Relaxed structures from a DFT study of B on S's site in free-standing monolayer 1T-HfS2

They can include metastable forms and reference structures, such as a clean host or a free molecule. Learned potentials proposed many of the starting structures, and made any amorphous part.

A slab (BHf36S71, charge +2, net moment 1 μB), relaxed in rev-vdW-DF2:
108
Lattice="21.7761 0 0 -10.888 18.8586 0 0 0 19" pbc="T T F"
S 19.75 0.925 7.817
S 18.112 4.188 7.937
S 10.869 16.735 7.937
S 16.245 1.046 8.009
S -1.828 13.613 8.045
S 3.598 16.745 8.044
S 7.214 16.688 8.009
S 9.054 1.09 8.122
S 12.665 1.062 8.083
S 1.762 1.285 8.07
S 0.179 4.026 8.07
S 14.497 4.198 8.077
S -1.751 7.266 8.093
S 12.697 7.334 8.138
S 16.344 7.306 8.084
S 0.017 10.442 8.065
S 3.656 10.439 8.122
S -3.637 10.454 8.054
S 10.885 10.472 8.138
S 14.507 10.471 8.094
S -5.468 13.625 8.054
S 1.811 13.599 8.058
S 5.438 13.581 8.083
S 9.069 13.599 8.077
S 12.684 13.644 8.084
S -3.651 16.796 8.065
S -0.02 16.771 8.058
S -7.286 16.853 8.092
S 5.402 1.118 8.19
S 3.71 4.237 8.25
S 7.271 4.225 8.22
S 10.88 4.212 8.151
S 1.854 7.262 8.19
S 5.48 7.328 8.22
S 9.076 7.335 8.202
S 7.273 10.459 8.151
B 0.354 2.299 8.847
Hf 19.831 3.06 9.258
Hf 10.751 18.787 9.258
Hf 7.182 18.814 9.388
Hf 16.28 3.114 9.479
Hf 18.151 6.263 9.523
Hf -1.829 9.43 9.483
Hf 16.327 9.42 9.528
Hf 1.824 9.453 9.536
Hf -3.637 12.568 9.495
Hf -0.013 12.567 9.495
Hf 3.616 12.58 9.532
Hf 14.507 12.573 9.528
Hf -5.451 15.703 9.483
Hf -1.826 15.707 9.495
Hf 1.788 15.7 9.499
Hf 5.403 15.701 9.496
Hf 9.022 15.685 9.479
Hf 12.684 15.731 9.522
Hf 0 18.843 9.532
Hf 3.596 18.83 9.496
Hf -3.604 18.854 9.536
Hf 12.701 3.137 9.561
Hf 9.128 3.151 9.628
Hf 0 6.33 9.633
Hf 10.921 6.302 9.629
Hf 14.529 6.283 9.556
Hf 9.103 9.449 9.63
Hf 12.714 9.436 9.579
Hf 5.478 9.473 9.628
Hf 7.252 12.574 9.561
Hf 10.891 12.584 9.557
Hf -7.222 18.836 9.631
Hf 5.59 3.167 9.709
Hf 7.321 6.322 9.71
Hf 3.723 6.4 9.71
Hf 2.167 3.346 9.851
S 18.213 2.06 10.852
S -1.799 5.034 10.872
S -1.827 11.503 10.94
S -3.654 14.668 10.94
S -0.025 14.653 10.947
S 5.427 17.801 10.924
S -9.242 17.927 10.872
S 9.076 17.886 10.852
S 10.922 2.064 11.029
S 14.549 2.07 10.968
S 12.747 5.221 11.029
S 16.369 5.186 10.955
S -3.607 8.34 10.951
S -0.024 8.374 11.003
S 14.549 8.376 11.002
S -5.44 11.527 10.958
S 1.784 11.524 10.976
S 5.434 11.57 11.03
S 9.08 11.572 11.029
S 12.713 11.555 11.002
S -7.283 14.708 10.951
S 3.601 14.666 10.965
S 7.253 14.708 10.968
S 10.861 14.726 10.956
S -5.463 17.795 11.002
S -1.83 17.785 10.976
S 1.799 17.787 10.965
S 7.319 2.048 11.09
S 9.125 5.231 11.102
S 5.483 5.261 11.149
S 7.278 8.43 11.102
S 10.923 8.402 11.064
S 3.618 8.458 11.09
S 3.707 2.045 11.182
S 1.81 5.331 11.183

A slab (BHf36S71, charge +1), relaxed in rev-vdW-DF2:
108
Lattice="21.7761 0 0 -10.888 18.8586 0 0 0 19" pbc="T T F"
S 19.713 0.904 7.764
S 18.12 4.183 7.89
S 10.868 16.745 7.891
S 16.23 1.037 7.972
S 14.494 4.189 8.024
S 16.349 7.311 8.028
S -3.618 10.46 8.036
S 14.516 10.476 8.04
S -5.453 13.638 8.036
S -1.821 13.617 8.048
S 9.06 13.601 8.025
S 12.691 13.646 8.029
S 3.587 16.738 8.03
S 7.198 16.68 7.973
S 9.048 1.078 8.113
S 12.658 1.051 8.058
S 10.876 4.203 8.109
S -1.732 7.273 8.076
S 12.693 7.332 8.073
S 0.023 10.443 8.069
S 3.643 10.44 8.114
S 7.263 10.461 8.11
S 10.881 10.47 8.074
S 1.804 13.597 8.059
S 5.424 13.579 8.059
S -3.647 16.8 8.069
S -0.025 16.765 8.058
S -7.27 16.865 8.076
S 5.408 1.12 8.189
S 1.801 1.309 8.159
S 0.219 4.048 8.16
S 7.263 4.219 8.201
S 1.859 7.267 8.189
S 5.471 7.324 8.201
S 9.067 7.33 8.152
S 3.686 4.224 8.274
B 0.394 2.323 9.05
Hf 19.875 3.024 9.2
Hf 10.742 18.844 9.201
Hf 16.3 3.114 9.425
Hf 9.032 15.702 9.426
Hf 7.184 18.815 9.356
Hf 12.704 3.136 9.517
Hf 18.169 6.243 9.465
Hf 14.538 6.281 9.486
Hf -1.819 9.41 9.486
Hf 12.717 9.438 9.511
Hf 16.335 9.417 9.477
Hf -3.639 12.567 9.482
Hf -0.015 12.56 9.505
Hf 3.613 12.573 9.524
Hf 7.253 12.578 9.519
Hf 10.893 12.592 9.487
Hf 14.508 12.582 9.477
Hf -5.463 15.722 9.486
Hf -1.833 15.709 9.504
Hf 1.786 15.699 9.499
Hf 5.405 15.7 9.475
Hf 12.676 15.755 9.466
Hf -0.008 18.844 9.523
Hf 3.597 18.833 9.474
Hf 3.621 0.015 9.623
Hf 7.26 0 9.55
Hf 9.119 3.147 9.597
Hf 0.009 6.272 9.624
Hf 10.923 6.3 9.571
Hf 1.816 9.431 9.551
Hf 5.47 9.467 9.599
Hf 9.102 9.452 9.571
Hf 5.567 3.175 9.703
Hf 7.32 6.321 9.676
Hf 3.719 6.377 9.703
Hf 2.17 3.348 9.972
S 18.214 2.058 10.805
S -1.835 5.033 10.845
S -9.261 17.897 10.846
S 9.075 17.888 10.806
S 14.554 2.081 10.926
S 16.359 5.188 10.897
S -3.624 8.327 10.913
S 14.542 8.372 10.939
S -5.454 11.519 10.921
S -1.835 11.5 10.937
S 12.707 11.55 10.939
S -7.303 14.7 10.914
S -3.661 14.663 10.937
S 7.264 14.707 10.927
S 10.858 14.717 10.898
S 5.423 17.799 10.898
S 10.93 2.076 11.001
S 12.75 5.23 10.972
S -0.025 8.369 10.998
S 10.928 8.405 11.001
S 1.791 11.527 10.978
S 5.448 11.57 11.003
S 9.09 11.57 10.973
S -0.024 14.654 10.951
S 3.607 14.665 10.954
S -5.467 17.796 10.997
S -1.824 17.789 10.977
S 1.801 17.793 10.953
S 7.333 2.062 11.078
S 9.137 5.24 11.062
S 5.502 5.272 11.144
S 7.292 8.435 11.063
S 3.637 8.463 11.079
S 3.773 2.02 11.235
S 1.821 5.4 11.236

A slab (BHf36S71, net moment 1 μB), relaxed in rev-vdW-DF2:
108
Lattice="21.7761 0 0 -10.888 18.8586 0 0 0 19" pbc="T T F"
S 19.712 0.903 7.777
S 18.125 4.178 7.891
S 10.865 16.75 7.891
S 16.231 1.033 7.979
S 14.496 4.188 8.024
S 16.352 7.312 8.026
S -3.616 10.463 8.035
S 14.519 10.479 8.03
S -5.45 13.639 8.036
S 9.06 13.603 8.026
S 12.694 13.647 8.028
S 3.587 16.738 8.035
S 7.196 16.682 7.981
S 12.659 1.049 8.061
S 9.051 1.074 8.11
S 10.879 4.2 8.093
S -1.732 7.271 8.071
S 9.073 7.334 8.138
S 12.699 7.331 8.064
S 0.023 10.444 8.066
S 3.642 10.445 8.111
S 7.263 10.464 8.096
S 10.883 10.476 8.065
S -1.82 13.617 8.054
S 1.803 13.597 8.065
S 5.424 13.582 8.064
S -3.647 16.799 8.065
S -0.025 16.764 8.064
S -7.271 16.865 8.071
S 5.412 1.118 8.181
S 1.798 1.303 8.153
S 0.214 4.047 8.155
S 3.697 4.23 8.239
S 7.267 4.221 8.187
S 1.859 7.271 8.183
S 5.474 7.327 8.188
B 0.392 2.322 9.056
Hf 19.875 3.022 9.215
Hf 10.74 18.845 9.217
Hf 16.299 3.116 9.43
Hf 9.034 15.701 9.433
Hf 7.183 18.815 9.371
Hf 12.7 3.14 9.517
Hf -3.604 6.244 9.466
Hf 14.537 6.282 9.482
Hf -1.818 9.407 9.486
Hf 1.82 9.425 9.549
Hf 12.716 9.437 9.501
Hf 16.338 9.416 9.473
Hf -7.267 12.585 9.477
Hf -3.639 12.568 9.486
Hf -0.015 12.557 9.511
Hf 3.613 12.569 9.53
Hf 7.255 12.573 9.52
Hf 10.893 12.59 9.485
Hf -5.468 15.727 9.489
Hf -1.838 15.712 9.51
Hf 1.785 15.699 9.507
Hf 5.406 15.698 9.485
Hf 12.675 15.756 9.462
Hf -0.012 18.847 9.528
Hf 3.595 18.836 9.482
Hf 3.615 0.021 9.617
Hf 7.255 0.007 9.55
Hf 9.113 3.149 9.589
Hf 0.011 6.268 9.622
Hf 10.919 6.299 9.559
Hf 9.1 9.448 9.561
Hf 5.47 9.462 9.592
Hf 5.563 3.179 9.693
Hf 7.315 6.318 9.656
Hf 3.72 6.372 9.695
Hf 2.18 3.355 9.94
S 18.21 2.058 10.817
S 9.073 17.885 10.818
S 14.552 2.084 10.936
S -1.829 5.039 10.851
S 16.359 5.191 10.899
S -3.623 8.328 10.922
S 14.541 8.374 10.935
S -5.453 11.518 10.921
S -1.835 11.498 10.941
S 12.708 11.548 10.936
S -7.303 14.701 10.923
S -3.662 14.663 10.942
S 7.266 14.704 10.939
S 10.861 14.715 10.901
S 5.422 17.799 10.909
S -9.253 17.898 10.85
S 10.928 2.079 11
S 12.75 5.234 10.968
S -0.022 8.367 10.997
S 10.929 8.404 10.998
S 1.793 11.524 10.981
S 5.45 11.567 11.002
S 9.093 11.567 10.97
S -0.026 14.653 10.962
S 3.607 14.664 10.962
S -5.469 17.801 10.996
S -1.826 17.793 10.981
S 1.8 17.794 10.96
S 7.332 2.067 11.084
S 9.137 5.242 11.051
S 5.515 5.279 11.136
S 7.295 8.434 11.052
S 3.642 8.459 11.084
S 3.773 2.027 11.222
S 1.828 5.396 11.223

A slab (BHf36S71, charge -1, net moment 2 μB), relaxed in rev-vdW-DF2:
108
Lattice="21.7761 0 0 -10.888 18.8586 0 0 0 19" pbc="T T F"
S 1.865 1.02 7.993
S 19.913 1.021 7.993
S 0.001 4.213 8.018
S 3.668 4.192 8.038
S 18.104 4.197 8.029
S 5.463 1.037 8.076
S 9.079 1.042 8.101
S 12.696 1.042 8.1
S 16.313 1.037 8.072
S 7.278 4.194 8.085
S 10.888 4.19 8.097
S 14.496 4.195 8.082
S -1.817 7.336 8.076
S 1.818 7.335 8.079
S 5.446 7.336 8.087
S 9.075 7.34 8.093
S 12.698 7.341 8.091
S 16.326 7.339 8.083
S -3.628 10.478 8.1
S 0.001 10.475 8.102
S 3.629 10.477 8.102
S 7.257 10.482 8.101
S 10.887 10.486 8.098
S 14.518 10.482 8.099
S -5.439 13.62 8.105
S -1.813 13.616 8.111
S 1.814 13.616 8.111
S 5.44 13.62 8.105
S 9.072 13.63 8.097
S 12.704 13.628 8.097
S -7.246 16.756 8.086
S -3.624 16.757 8.106
S 0 16.759 8.111
S 3.625 16.756 8.105
S 7.249 16.755 8.085
S 10.89 16.779 8.071
Hf 3.611 0.014 9.524
Hf 18.166 0.015 9.517
Hf 0.002 0.134 9.51
Hf -1.786 3.1 9.459
Hf 1.778 3.093 9.469
Hf 5.41 3.136 9.508
Hf 9.062 3.141 9.546
Hf 12.71 3.142 9.544
Hf 16.361 3.138 9.502
Hf 0 6.253 9.518
Hf 3.62 6.253 9.519
Hf 7.254 6.278 9.532
Hf 10.888 6.284 9.538
Hf 14.52 6.28 9.529
Hf 18.154 6.256 9.511
Hf -1.816 9.412 9.546
Hf 1.815 9.412 9.547
Hf 5.444 9.423 9.547
Hf 9.072 9.436 9.544
Hf 12.703 9.437 9.543
Hf 16.332 9.425 9.545
Hf -7.269 12.593 9.549
Hf 7.269 12.592 9.55
Hf 10.889 12.597 9.54
Hf -9.095 15.775 9.531
Hf 9.096 15.773 9.532
Hf 7.252 0.004 9.552
Hf 10.888 0.003 9.56
Hf 14.525 0.005 9.55
Hf -3.634 12.568 9.559
Hf 0 12.565 9.559
Hf 3.634 12.568 9.559
Hf -5.454 15.722 9.559
Hf -1.818 15.715 9.56
Hf 1.818 15.715 9.56
Hf 5.455 15.723 9.558
B -0.002 2.118 10.595
S -1.809 5.196 10.948
S 3.628 2.096 10.964
S 7.254 2.1 10.985
S 10.889 2.099 10.998
S 14.525 2.102 10.982
S 18.15 2.099 10.957
S 1.804 5.195 10.952
S 5.439 5.229 10.976
S 9.071 5.242 10.992
S 12.705 5.243 10.99
S 16.337 5.23 10.97
S -3.631 8.358 10.981
S -0.001 8.359 10.982
S 3.63 8.359 10.984
S 7.261 8.377 10.991
S 10.888 8.383 10.991
S 14.515 8.377 10.989
S -5.449 11.519 10.998
S -1.816 11.511 11.001
S 1.816 11.511 11.002
S 5.449 11.52 10.999
S 9.078 11.532 10.995
S 12.698 11.531 10.995
S -7.268 14.677 10.993
S -3.631 14.664 11.006
S 0.001 14.661 11.007
S 3.632 14.665 11.006
S 7.27 14.678 10.993
S 10.889 14.691 10.989
S -9.08 17.845 10.973
S -5.449 17.817 10.99
S -1.815 17.81 11.005
S 1.817 17.811 11.004
S 5.451 17.819 10.987
S 9.083 17.851 10.971

A slab (BHf36S71, charge -2, net moment 1 μB), relaxed in rev-vdW-DF2:
108
Lattice="21.7761 0 0 -10.888 18.8586 0 0 0 19" pbc="T T F"
S 1.87 1.016 8.011
S 19.908 1.017 8.013
S -0.001 4.245 8.006
S 3.637 4.189 8
S 7.271 4.191 8.04
S 14.506 4.192 8.042
S 18.139 4.19 8.004
S 9.074 7.343 8.047
S 12.704 7.343 8.049
S 5.454 1.024 8.056
S 9.076 1.032 8.069
S 12.7 1.033 8.069
S 16.323 1.026 8.057
S 10.888 4.186 8.051
S -1.817 7.349 8.063
S 1.816 7.348 8.061
S 5.438 7.339 8.052
S 16.338 7.34 8.056
S -3.621 10.482 8.091
S -0.001 10.478 8.099
S 3.621 10.482 8.087
S 7.251 10.486 8.073
S 10.889 10.491 8.065
S 14.526 10.486 8.076
S -5.437 13.624 8.096
S -1.813 13.615 8.105
S 1.811 13.615 8.103
S 5.437 13.624 8.093
S 9.07 13.634 8.081
S 12.708 13.634 8.083
S -7.248 16.757 8.085
S -3.627 16.752 8.095
S -0.001 16.752 8.096
S 3.626 16.753 8.094
S 7.249 16.758 8.084
S 10.889 16.789 8.072
Hf 3.586 0.025 9.536
Hf 7.239 0.013 9.536
Hf 10.888 0.007 9.534
Hf 14.537 0.013 9.535
Hf 18.19 0.025 9.538
Hf -1.725 3.07 9.516
Hf 1.724 3.069 9.514
Hf 5.376 3.137 9.459
Hf 9.054 3.139 9.499
Hf 12.722 3.139 9.5
Hf 16.399 3.137 9.461
Hf 0 6.228 9.491
Hf 3.605 6.231 9.48
Hf 18.171 6.231 9.484
Hf 7.244 6.272 9.483
Hf 10.888 6.279 9.487
Hf 14.532 6.272 9.486
Hf -5.438 9.42 9.523
Hf 1.812 9.402 9.548
Hf 5.438 9.42 9.519
Hf 9.069 9.435 9.504
Hf 12.707 9.435 9.506
Hf -7.272 12.601 9.533
Hf 7.272 12.601 9.53
Hf 10.888 12.603 9.513
Hf -9.108 15.796 9.529
Hf 9.108 15.796 9.528
Hf 0.001 0.18 9.56
Hf -1.812 9.402 9.55
Hf -3.636 12.568 9.554
Hf 0 12.563 9.556
Hf 3.637 12.568 9.55
Hf -5.464 15.731 9.556
Hf -1.822 15.719 9.551
Hf 1.823 15.719 9.55
Hf 5.464 15.731 9.553
B 0 2.085 10.624
S 7.254 2.113 10.948
S 14.521 2.112 10.949
S 5.441 5.229 10.935
S 9.071 5.244 10.943
S 12.703 5.244 10.944
S 16.335 5.229 10.939
S 10.887 8.376 10.948
S 3.654 2.103 10.962
S 10.887 2.108 10.958
S 18.122 2.103 10.964
S -1.806 5.212 10.954
S 1.809 5.211 10.952
S -3.637 8.352 10.966
S 0.001 8.362 10.977
S 3.639 8.351 10.962
S 7.265 8.37 10.953
S 14.511 8.37 10.956
S -5.452 11.513 10.984
S -1.818 11.515 10.999
S 1.82 11.515 10.997
S 5.452 11.512 10.979
S 9.081 11.522 10.967
S 12.694 11.523 10.969
S -7.267 14.668 10.988
S -3.629 14.664 11
S 0.001 14.665 10.999
S 3.63 14.664 10.997
S 7.267 14.667 10.986
S 10.888 14.68 10.981
S -9.06 17.829 10.994
S -5.436 17.818 10.987
S -1.812 17.818 10.986
S 1.813 17.817 10.985
S 5.436 17.816 10.986
S 9.061 17.828 10.994
